Relaxed crystal structures

BaFeSb2 (P4/nmm), relaxed in PBE:
{"group": "P4/nmm", "origin": 2, "cell": {"a": 4.426, "c": 11.957}, "sites": [["Ba", "2c", 0.25, 0.25, 0.2597], ["Fe", "2a", 0.75, 0.25, 0], ["Sb", "2b", 0.75, 0.25, 0.5], ["Sb", "2c", 0.25, 0.25, 0.8825]]}

Nb2FeC (P63/mmc), relaxed in PBE:
{"group": "P6_3/mmc", "cell": {"a": 3.099, "c": 13.069}, "sites": [["Nb", "4f", "1/3", "2/3", 0.0976], ["Fe", "2d", "1/3", "2/3", 0.75], ["C", "2a", 0, 0, 0]]}

FeAu2Be (P4mm), relaxed in PBE:
{"group": "P4mm", "cell": {"a": 2.887, "c": 33.108}, "sites": [["Fe", "1a", 0, 0, 0], ["Fe", "1b", 0.5, 0.5, 0.0398], ["Fe", "1a", 0, 0, 0.082], ["Fe", "1b", 0.5, 0.5, 0.1242], ["Fe", "1a", 0, 0, 0.164], ["Be", "1b", 0.5, 0.5, 0.1996], ["Au", "1a", 0, 0, 0.2455], ["Au", "1b", 0.5, 0.5, 0.3145], ["Be", "1a", 0, 0, 0.3591], ["Au", "1b", 0.5, 0.5, 0.4034], ["Au", "1a", 0, 0, 0.4725], ["Be", "1b", 0.5, 0.5, 0.5171], ["Au", "1a", 0, 0, 0.5617], ["Au", "1b", 0.5, 0.5, 0.6308], ["Be", "1a", 0, 0, 0.6751], ["Au", "1b", 0.5, 0.5, 0.72], ["Au", "1a", 0, 0, 0.7866], ["Au", "1b", 0.5, 0.5, 0.8513], ["Au", "1a", 0, 0, 0.9183], ["Be", "1b", 0.5, 0.5, 0.9645]]}
